Relaxed structures from a DFT study of BH2N(C(CH3)(NCH3))(CH3) adsorbed on Ru(0001)

They can include metastable forms and reference structures, such as a clean host or a free molecule. Learned potentials proposed many of the starting structures, and made any amorphous part.

A slab (BC4H11N2Ru64), relaxed in rev-vdW-DF2 with the first 32 atoms held:
82
Lattice="10.8425 0 0 -5.4212 9.3898 0 0 0 25" pbc="T T F"
Ru 0 1.565 6
Ru 2.711 1.565 6
Ru 5.421 1.565 6
Ru 8.132 1.565 6
Ru -1.355 3.912 6
Ru 1.355 3.912 6
Ru 4.066 3.912 6
Ru 6.777 3.912 6
Ru -2.711 6.26 6
Ru 0 6.26 6
Ru 2.711 6.26 6
Ru 5.421 6.26 6
Ru -4.066 8.607 6
Ru -1.355 8.607 6
Ru 1.355 8.607 6
Ru 4.066 8.607 6
Ru 1.355 0.783 8.138
Ru 4.066 0.783 8.138
Ru 6.777 0.783 8.138
Ru 9.487 0.783 8.138
Ru 0 3.13 8.138
Ru 2.711 3.13 8.138
Ru 5.421 3.13 8.138
Ru 8.132 3.13 8.138
Ru -1.355 5.477 8.138
Ru 1.355 5.477 8.138
Ru 4.066 5.477 8.138
Ru 6.777 5.477 8.138
Ru -2.711 7.825 8.138
Ru 0 7.825 8.138
Ru 2.711 7.825 8.138
Ru 5.421 7.825 8.138
Ru 2.718 6.256 10.239
Ru 0.006 1.562 10.272
Ru 2.718 1.562 10.276
Ru 5.435 1.562 10.272
Ru 8.143 1.559 10.267
Ru -1.343 3.909 10.265
Ru 1.362 3.912 10.272
Ru 4.071 3.906 10.273
Ru 6.785 3.913 10.268
Ru -2.702 6.252 10.27
Ru 0.011 6.255 10.268
Ru 5.427 6.259 10.274
Ru -4.06 8.598 10.273
Ru -1.35 8.601 10.277
Ru 1.356 8.606 10.261
Ru 4.076 8.608 10.277
Ru 1.368 0.795 12.322
Ru 4.077 0.785 12.328
Ru 6.772 0.788 12.327
Ru 9.489 0.82 12.326
Ru 0.001 3.118 12.334
Ru 2.711 3.082 12.323
Ru 5.438 3.109 12.323
Ru 8.142 3.128 12.332
Ru -1.356 5.475 12.332
Ru 6.815 5.455 12.32
Ru -2.683 7.812 12.319
Ru -0.041 7.842 12.324
Ru 4.132 5.429 12.376
Ru 1.331 5.452 12.394
Ru 5.431 7.813 12.404
Ru 2.708 7.9 12.365
B 2.729 6.34 13.845
H 2.624 7.652 14.129
H 1.591 5.727 14.17
N 5.351 7.591 14.527
N 3.907 5.727 14.62
H 0.64 0.162 14.708
H 2.837 3.931 14.8
C 4.878 6.576 15.198
H -3.649 8.318 15.309
C -4.713 8.601 15.261
H 4.509 3.831 15.39
C 3.617 4.472 15.352
H 5.732 8.774 16.272
H 3.244 4.68 16.368
H 5.661 5.194 16.628
C 5.327 6.24 16.592
H 6.165 6.864 16.908
H 4.508 6.347 17.321

A slab (BC4H11N2Ru64), relaxed in rev-vdW-DF2 with the first 32 atoms held:
82
Lattice="10.8425 0 0 -5.4212 9.3898 0 0 0 25" pbc="T T F"
Ru 0 1.565 6
Ru 2.711 1.565 6
Ru 5.421 1.565 6
Ru 8.132 1.565 6
Ru -1.355 3.912 6
Ru 1.355 3.912 6
Ru 4.066 3.912 6
Ru 6.777 3.912 6
Ru -2.711 6.26 6
Ru 0 6.26 6
Ru 2.711 6.26 6
Ru 5.421 6.26 6
Ru -4.066 8.607 6
Ru -1.355 8.607 6
Ru 1.355 8.607 6
Ru 4.066 8.607 6
Ru 1.355 0.783 8.138
Ru 4.066 0.783 8.138
Ru 6.777 0.783 8.138
Ru 9.487 0.783 8.138
Ru 0 3.13 8.138
Ru 2.711 3.13 8.138
Ru 5.421 3.13 8.138
Ru 8.132 3.13 8.138
Ru -1.355 5.477 8.138
Ru 1.355 5.477 8.138
Ru 4.066 5.477 8.138
Ru 6.777 5.477 8.138
Ru -2.711 7.825 8.138
Ru 0 7.825 8.138
Ru 2.711 7.825 8.138
Ru 5.421 7.825 8.138
Ru -1.352 3.911 10.233
Ru 4.068 8.604 10.245
Ru 0.002 1.549 10.271
Ru 8.148 1.542 10.283
Ru 2.721 1.558 10.273
Ru 5.431 1.558 10.273
Ru 1.369 3.918 10.262
Ru 4.072 3.901 10.274
Ru 6.776 3.916 10.255
Ru 5.428 6.25 10.274
Ru -2.7 6.258 10.268
Ru 0.005 6.257 10.273
Ru 2.717 6.256 10.274
Ru -4.049 8.615 10.274
Ru -1.349 8.606 10.263
Ru 1.373 8.607 10.277
Ru 4.074 0.773 12.332
Ru 6.761 0.754 12.34
Ru 0.047 3.131 12.329
Ru 2.733 3.138 12.322
Ru 5.414 3.136 12.326
Ru 8.069 3.106 12.344
Ru 1.4 5.512 12.322
Ru 4.061 5.452 12.328
Ru 6.743 5.497 12.313
Ru -2.683 7.819 12.322
Ru 0.01 7.836 12.331
Ru 2.702 7.821 12.335
Ru 5.424 7.779 12.292
Ru 1.345 0.781 12.396
Ru -1.345 5.533 12.393
Ru 9.524 0.782 12.541
B -1.415 3.877 13.861
H 8.175 3.418 14.081
N 0.103 0.576 14.154
H -1.333 5.128 14.223
N -0.39 2.933 14.418
C -0.857 1.54 14.498
H -4.505 8.069 14.611
C 5.708 8.839 15.088
H 0.932 4.356 15.224
H 1.498 2.666 15.332
C 0.618 3.322 15.42
H 4.76 8.379 15.397
H 8.527 0.318 15.54
C 9.045 1.278 15.655
H 8.279 2.063 15.687
H -4.596 9.205 15.981
H 0.195 3.252 16.436
H 9.582 1.277 16.621

A slab (BC4H11N2Ru64), relaxed in rev-vdW-DF2 with the first 32 atoms held:
82
Lattice="10.8425 0 0 -5.4212 9.3898 0 0 0 25" pbc="T T F"
Ru 0 1.565 6
Ru 2.711 1.565 6
Ru 5.421 1.565 6
Ru 8.132 1.565 6
Ru -1.355 3.912 6
Ru 1.355 3.912 6
Ru 4.066 3.912 6
Ru 6.777 3.912 6
Ru -2.711 6.26 6
Ru 0 6.26 6
Ru 2.711 6.26 6
Ru 5.421 6.26 6
Ru -4.066 8.607 6
Ru -1.355 8.607 6
Ru 1.355 8.607 6
Ru 4.066 8.607 6
Ru 1.355 0.783 8.138
Ru 4.066 0.783 8.138
Ru 6.777 0.783 8.138
Ru 9.487 0.783 8.138
Ru 0 3.13 8.138
Ru 2.711 3.13 8.138
Ru 5.421 3.13 8.138
Ru 8.132 3.13 8.138
Ru -1.355 5.477 8.138
Ru 1.355 5.477 8.138
Ru 4.066 5.477 8.138
Ru 6.777 5.477 8.138
Ru -2.711 7.825 8.138
Ru 0 7.825 8.138
Ru 2.711 7.825 8.138
Ru 5.421 7.825 8.138
Ru 5.431 1.551 10.25
Ru 8.128 1.546 10.281
Ru 0.007 1.561 10.283
Ru 2.715 1.557 10.279
Ru -1.352 3.908 10.269
Ru 1.365 3.902 10.268
Ru 4.064 3.911 10.268
Ru 6.789 3.902 10.264
Ru 0.003 6.235 10.26
Ru 2.723 6.247 10.264
Ru -2.692 6.257 10.269
Ru 5.424 6.258 10.259
Ru -4.055 8.595 10.275
Ru -1.358 8.616 10.262
Ru 1.37 8.624 10.261
Ru 4.085 8.619 10.252
Ru 1.36 0.775 12.333
Ru 9.508 0.791 12.331
Ru -0.003 3.11 12.329
Ru 2.693 3.132 12.319
Ru 8.15 3.132 12.332
Ru 5.432 3.178 12.304
Ru -1.393 5.442 12.324
Ru 4.109 5.451 12.314
Ru 6.784 5.488 12.32
Ru -2.726 7.814 12.326
Ru -0.022 7.815 12.326
Ru 5.44 7.821 12.323
Ru 4.079 0.769 12.392
Ru 1.361 5.43 12.398
Ru 2.771 7.794 12.353
Ru 6.766 0.803 12.542
B 1.425 7.071 13.906
N 5.356 0.994 14.134
H 2.674 7.527 14.101
H 1.322 5.832 14.262
N 0.401 8.031 14.42
C 6.304 0.031 14.499
H 4.633 2.955 14.493
C 5.2 2.16 15.019
H -0.956 6.637 15.222
H -1.487 8.34 15.322
H 6.158 2.574 15.36
C -0.623 7.665 15.417
H 7.766 1.238 15.556
C 7.231 0.287 15.669
H 2.563 8.881 15.719
H 4.59 1.866 15.893
H -0.203 7.729 16.435
H 6.678 0.303 16.626

A slab (BC4H11N2Ru64), relaxed in rev-vdW-DF2 with the first 32 atoms held:
82
Lattice="10.8425 0 0 -5.4212 9.3898 0 0 0 25" pbc="T T F"
Ru 0 1.565 6
Ru 2.711 1.565 6
Ru 5.421 1.565 6
Ru 8.132 1.565 6
Ru -1.355 3.912 6
Ru 1.355 3.912 6
Ru 4.066 3.912 6
Ru 6.777 3.912 6
Ru -2.711 6.26 6
Ru 0 6.26 6
Ru 2.711 6.26 6
Ru 5.421 6.26 6
Ru -4.066 8.607 6
Ru -1.355 8.607 6
Ru 1.355 8.607 6
Ru 4.066 8.607 6
Ru 1.355 0.783 8.138
Ru 4.066 0.783 8.138
Ru 6.777 0.783 8.138
Ru 9.487 0.783 8.138
Ru 0 3.13 8.138
Ru 2.711 3.13 8.138
Ru 5.421 3.13 8.138
Ru 8.132 3.13 8.138
Ru -1.355 5.477 8.138
Ru 1.355 5.477 8.138
Ru 4.066 5.477 8.138
Ru 6.777 5.477 8.138
Ru -2.711 7.825 8.138
Ru 0 7.825 8.138
Ru 2.711 7.825 8.138
Ru 5.421 7.825 8.138
Ru 0.006 1.553 10.276
Ru 2.706 1.572 10.25
Ru 5.424 1.563 10.27
Ru 8.146 1.566 10.255
Ru -1.352 3.91 10.282
Ru 1.366 3.91 10.279
Ru 4.079 3.899 10.271
Ru 6.775 3.902 10.266
Ru 0.01 6.25 10.263
Ru -2.702 6.256 10.272
Ru 2.716 6.257 10.273
Ru 5.431 6.252 10.259
Ru -4.054 8.602 10.266
Ru -1.358 8.596 10.267
Ru 1.365 8.601 10.27
Ru 4.066 8.602 10.263
Ru 1.349 0.781 12.324
Ru 9.508 0.781 12.321
Ru 0.006 3.122 12.336
Ru 2.684 3.138 12.322
Ru 8.163 3.15 12.319
Ru -1.356 5.466 12.33
Ru 1.368 5.464 12.328
Ru 4.055 5.491 12.319
Ru 6.795 5.489 12.32
Ru -2.759 7.786 12.329
Ru 2.752 7.794 12.322
Ru 5.419 7.822 12.328
Ru 4.016 0.765 12.372
Ru 6.825 0.8 12.376
Ru 5.435 3.109 12.406
Ru -0.004 7.8 12.396
B 5.363 0.043 13.902
H 4.186 0.607 14.159
H -0.075 8.149 14.203
N 5.596 2.946 14.526
N 6.498 0.766 14.629
H 4.26 4.545 14.729
H 2.093 8.331 14.815
C 6.268 2.045 15.19
C 5.135 4.136 15.258
H 5.914 4.917 15.268
H 8.46 0.344 15.355
C 2.035 9.287 15.352
H 4.824 3.893 16.285
H 1.695 9.09 16.381
H 7.914 2.058 16.552
C 6.841 2.296 16.556
H 6.737 3.343 16.85
H 6.367 1.661 17.322

A slab (BC4H11N2Ru64), relaxed in rev-vdW-DF2 with the first 32 atoms held:
82
Lattice="10.8425 0 0 -5.4212 9.3898 0 0 0 25" pbc="T T F"
Ru 0 1.565 6
Ru 2.711 1.565 6
Ru 5.421 1.565 6
Ru 8.132 1.565 6
Ru -1.355 3.912 6
Ru 1.355 3.912 6
Ru 4.066 3.912 6
Ru 6.777 3.912 6
Ru -2.711 6.26 6
Ru 0 6.26 6
Ru 2.711 6.26 6
Ru 5.421 6.26 6
Ru -4.066 8.607 6
Ru -1.355 8.607 6
Ru 1.355 8.607 6
Ru 4.066 8.607 6
Ru 1.355 0.783 8.138
Ru 4.066 0.783 8.138
Ru 6.777 0.783 8.138
Ru 9.487 0.783 8.138
Ru 0 3.13 8.138
Ru 2.711 3.13 8.138
Ru 5.421 3.13 8.138
Ru 8.132 3.13 8.138
Ru -1.355 5.477 8.138
Ru 1.355 5.477 8.138
Ru 4.066 5.477 8.138
Ru 6.777 5.477 8.138
Ru -2.711 7.825 8.138
Ru 0 7.825 8.138
Ru 2.711 7.825 8.138
Ru 5.421 7.825 8.138
Ru 8.141 1.551 10.25
Ru -0.004 1.546 10.281
Ru 2.718 1.561 10.283
Ru 5.425 1.557 10.279
Ru -1.343 3.902 10.264
Ru 1.358 3.908 10.269
Ru 4.075 3.902 10.268
Ru 6.774 3.911 10.268
Ru 2.713 6.235 10.26
Ru 5.434 6.247 10.264
Ru -2.708 6.258 10.26
Ru 0.018 6.257 10.269
Ru -4.047 8.619 10.252
Ru -1.345 8.595 10.275
Ru 1.353 8.616 10.262
Ru 4.081 8.624 10.261
Ru 1.376 0.79 12.331
Ru 4.071 0.775 12.333
Ru 0.018 3.132 12.332
Ru 2.708 3.11 12.329
Ru 5.404 3.131 12.319
Ru 8.142 3.178 12.304
Ru 1.318 5.442 12.324
Ru -1.348 5.488 12.32
Ru 6.819 5.451 12.314
Ru -2.692 7.821 12.323
Ru -0.015 7.814 12.326
Ru 2.689 7.815 12.327
Ru 6.789 0.769 12.392
Ru 4.072 5.43 12.398
Ru 5.482 7.793 12.353
Ru 9.476 0.803 12.542
B 4.136 7.07 13.907
N 8.066 0.994 14.134
H 5.385 7.526 14.101
H 4.032 5.83 14.261
N 3.113 8.031 14.42
C 9.014 0.032 14.499
H 7.339 2.952 14.493
C 7.907 2.159 15.021
H 1.755 6.637 15.221
H 1.224 8.34 15.32
H 8.865 2.575 15.361
C 2.087 7.665 15.416
H -0.37 1.241 15.56
C 9.941 0.288 15.669
H 5.276 8.886 15.718
H 7.299 1.863 15.895
H 2.507 7.728 16.434
H 9.388 0.301 16.626
